Relaxed surfaces of La2Pd2Pb (P4/mbm)

Miller indices refer to the conventional cell with roughly a = 8.1 Å, c = 4.0 Å. A slab's termination, or an adsorbate's site, needn't be the most stable one. Unless it was free, the lattice is the bulk crystal's, which may come from another functional.

A (201) slab with C added as an adsorbate (1 C, 12 La, 6 Pb and 12 Pd atoms), relaxed in RPBE with the first 16 atoms held:
31
Lattice="8.1726 0 0 0 11.3917 0 0 0 22.7411" pbc="T T F"
Pd 6.978 1.924 6.861
Pd 5.281 7.62 6.861
La 5.515 4.492 7
La 6.744 10.188 7
Pb 4.06 1.143 7.236
Pb 0.026 6.838 7.236
La 1.458 3.575 7.751
La 2.629 9.271 7.751
Pd 1.048 0.444 7.884
Pd 3.039 6.14 7.884
Pd 7.219 4.721 9.344
Pd 5.04 10.417 9.344
La 6.722 1.576 9.744
La 5.537 7.271 9.744
Pb 4.086 3.979 10.121
Pb 0 9.675 10.121
La 2.573 0.745 10.514
La 1.464 6.377 10.491
Pd 3.105 8.979 10.881
Pd 0.99 3.294 10.962
Pd 5.258 1.652 12.4
Pd 7.138 7.576 12.36
La 5.545 10.088 12.47
La 6.665 4.438 12.557
Pb 4.016 6.921 13.02
C 0.69 3.61 13.15
La 1.402 9.153 13.243
Pd 2.91 0.285 13.346
Pb 8.164 1.311 13.31
Pd 1.152 5.893 13.277
La 2.957 3.467 13.475

A (201) slab with C added as an adsorbate (1 C, 12 La, 6 Pb and 12 Pd atoms), relaxed in RPBE with the first 16 atoms held:
31
Lattice="8.1726 0 0 0 11.3917 0 0 0 22.7411" pbc="T T F"
Pd 6.978 1.924 6.861
Pd 5.281 7.62 6.861
La 5.515 4.492 7
La 6.744 10.188 7
Pb 4.06 1.143 7.236
Pb 0.026 6.838 7.236
La 1.458 3.575 7.751
La 2.629 9.271 7.751
Pd 1.048 0.444 7.884
Pd 3.039 6.14 7.884
Pd 7.219 4.721 9.344
Pd 5.04 10.417 9.344
La 6.722 1.576 9.744
La 5.537 7.271 9.744
Pb 4.086 3.979 10.121
Pb 0 9.675 10.121
La 2.585 0.744 10.526
La 1.443 6.363 10.528
Pd 1.034 3.304 10.847
Pd 3.114 8.952 10.871
Pd 5.158 1.72 12.331
Pd 7.124 7.535 12.359
La 5.538 10.075 12.473
La 6.755 4.35 12.589
C 0.622 3.192 12.995
Pb 4.085 6.877 12.982
La 1.415 9.181 13.247
Pb 8.046 1.033 13.297
Pd 2.953 0.265 13.391
La 2.812 3.498 13.476
Pd 1.242 6.287 13.454

A (201) slab with C added as an adsorbate (1 C, 12 La, 6 Pb and 12 Pd atoms), relaxed in RPBE with the first 16 atoms held:
31
Lattice="8.1726 0 0 0 11.3917 0 0 0 22.7411" pbc="T T F"
Pd 6.978 1.924 6.861
Pd 5.281 7.62 6.861
La 5.515 4.492 7
La 6.744 10.188 7
Pb 4.06 1.143 7.236
Pb 0.026 6.838 7.236
La 1.458 3.575 7.751
La 2.629 9.271 7.751
Pd 1.048 0.444 7.884
Pd 3.039 6.14 7.884
Pd 7.219 4.721 9.344
Pd 5.04 10.417 9.344
La 6.722 1.576 9.744
La 5.537 7.271 9.744
Pb 4.086 3.979 10.121
Pb 0 9.675 10.121
La 2.643 0.655 10.54
La 1.456 6.363 10.477
Pd 3.086 8.845 10.848
Pd 1.014 3.267 10.879
Pd 5.435 1.951 12.42
Pd 7.087 7.466 12.357
La 6.792 4.442 12.516
La 5.264 10.183 12.608
C 3.721 0.782 12.737
Pb 8.019 1.007 12.951
Pb 4.077 6.746 12.969
La 2.727 3.089 13.298
Pd 1.239 5.905 13.327
La 1.283 8.949 13.346
Pd 2.24 11.37 13.919

A (201) slab with C added as an adsorbate (1 C, 12 La, 6 Pb and 12 Pd atoms), relaxed in RPBE with the first 16 atoms held:
31
Lattice="8.1726 0 0 0 11.3917 0 0 0 22.7411" pbc="T T F"
Pd 6.978 1.924 6.861
Pd 5.281 7.62 6.861
La 5.515 4.492 7
La 6.744 10.188 7
Pb 4.06 1.143 7.236
Pb 0.026 6.838 7.236
La 1.458 3.575 7.751
La 2.629 9.271 7.751
Pd 1.048 0.444 7.884
Pd 3.039 6.14 7.884
Pd 7.219 4.721 9.344
Pd 5.04 10.417 9.344
La 6.722 1.576 9.744
La 5.537 7.271 9.744
Pb 4.086 3.979 10.121
Pb 0 9.675 10.121
La 1.47 6.455 10.499
La 2.446 0.729 10.69
Pd 0.994 3.372 10.932
Pd 3.148 8.97 10.904
C 8.051 11.048 12.016
Pd 5.143 2.057 12.411
Pd 7.115 7.513 12.355
La 5.711 10.319 12.447
La 6.719 4.576 12.482
Pb 4.134 6.989 13.023
La 1.339 9.535 13.23
Pb 0.004 1.583 13.287
La 2.771 3.704 13.275
Pd 1.254 6.209 13.379
Pd 3.026 0.63 13.573

A (201) slab (12 La, 6 Pb and 12 Pd atoms), relaxed in RPBE with the first 16 atoms held:
30
Lattice="8.1726 0 0 0 11.3917 0 0 0 22.7411" pbc="T T F"
Pd 6.978 1.924 6.861
Pd 5.281 7.62 6.861
La 5.515 4.492 7
La 6.744 10.188 7
Pb 4.06 1.143 7.236
Pb 0.026 6.838 7.236
La 1.458 3.575 7.751
La 2.629 9.271 7.751
Pd 1.048 0.444 7.884
Pd 3.039 6.14 7.884
Pd 7.219 4.721 9.344
Pd 5.04 10.417 9.344
La 6.722 1.576 9.744
La 5.537 7.271 9.744
Pb 4.086 3.979 10.121
Pb 0 9.675 10.121
La 2.63 0.692 10.503
La 1.456 6.388 10.5
Pd 0.961 3.245 10.895
Pd 3.134 8.937 10.895
Pd 5.155 1.813 12.381
Pd 7.117 7.527 12.366
La 6.721 4.394 12.498
La 5.549 10.094 12.493
Pb 8.155 1.172 13.037
Pb 4.111 6.846 13.022
La 2.67 3.487 13.238
La 1.425 9.187 13.231
Pd 2.891 0.371 13.387
Pd 1.192 6.065 13.382

A (201) slab with CH3 added as an adsorbate (1 C, 3 H, 12 La, 6 Pb and 12 Pd atoms), relaxed in RPBE with the first 16 atoms held:
34
Lattice="8.1726 0 0 0 11.3917 0 0 0 22.7411" pbc="T T F"
Pd 6.978 1.924 6.861
Pd 5.281 7.62 6.861
La 5.515 4.492 7
La 6.744 10.188 7
Pb 4.06 1.143 7.236
Pb 0.026 6.838 7.236
La 1.458 3.575 7.751
La 2.629 9.271 7.751
Pd 1.048 0.444 7.884
Pd 3.039 6.14 7.884
Pd 7.219 4.721 9.344
Pd 5.04 10.417 9.344
La 6.722 1.576 9.744
La 5.537 7.271 9.744
Pb 4.086 3.979 10.121
Pb 0 9.675 10.121
La 2.657 0.646 10.515
La 1.469 6.408 10.481
Pd 0.998 3.246 10.857
Pd 3.142 8.933 10.95
Pd 7.12 7.361 12.262
Pd 5.165 1.763 12.373
La 6.733 4.337 12.481
La 5.653 10.04 12.685
Pb 0.037 1.209 12.916
Pb 4.09 6.755 12.964
La 2.69 3.422 13.234
Pd 1.223 5.977 13.341
Pd 2.901 0.276 13.359
La 1.236 9.158 13.365
C 7.304 9.655 14.932
H 7.427 8.627 15.333
H 6.343 10.005 15.365
H 8.048 10.308 15.44

A (201) slab with CH3 added as an adsorbate (1 C, 3 H, 12 La, 6 Pb and 12 Pd atoms), relaxed in RPBE with the first 16 atoms held:
34
Lattice="8.1726 0 0 0 11.3917 0 0 0 22.7411" pbc="T T F"
Pd 6.978 1.924 6.861
Pd 5.281 7.62 6.861
La 5.515 4.492 7
La 6.744 10.188 7
Pb 4.06 1.143 7.236
Pb 0.026 6.838 7.236
La 1.458 3.575 7.751
La 2.629 9.271 7.751
Pd 1.048 0.444 7.884
Pd 3.039 6.14 7.884
Pd 7.219 4.721 9.344
Pd 5.04 10.417 9.344
La 6.722 1.576 9.744
La 5.537 7.271 9.744
Pb 4.086 3.979 10.121
Pb 0 9.675 10.121
La 2.652 0.671 10.478
La 1.414 6.365 10.476
Pd 0.925 3.21 10.906
Pd 3.128 8.916 10.873
Pd 5.115 1.781 12.342
Pd 7.222 7.479 12.286
La 5.512 10.02 12.496
La 6.738 4.348 12.611
Pb 8.145 0.953 12.929
Pb 3.965 6.714 12.92
La 1.42 9.064 13.245
La 2.621 3.403 13.254
Pd 2.896 0.256 13.355
Pd 1.211 5.824 13.639
H 7.809 3.758 15.056
C 7.988 4.858 15.067
H 6.998 5.361 15.123
H 0.29 5.059 16.04
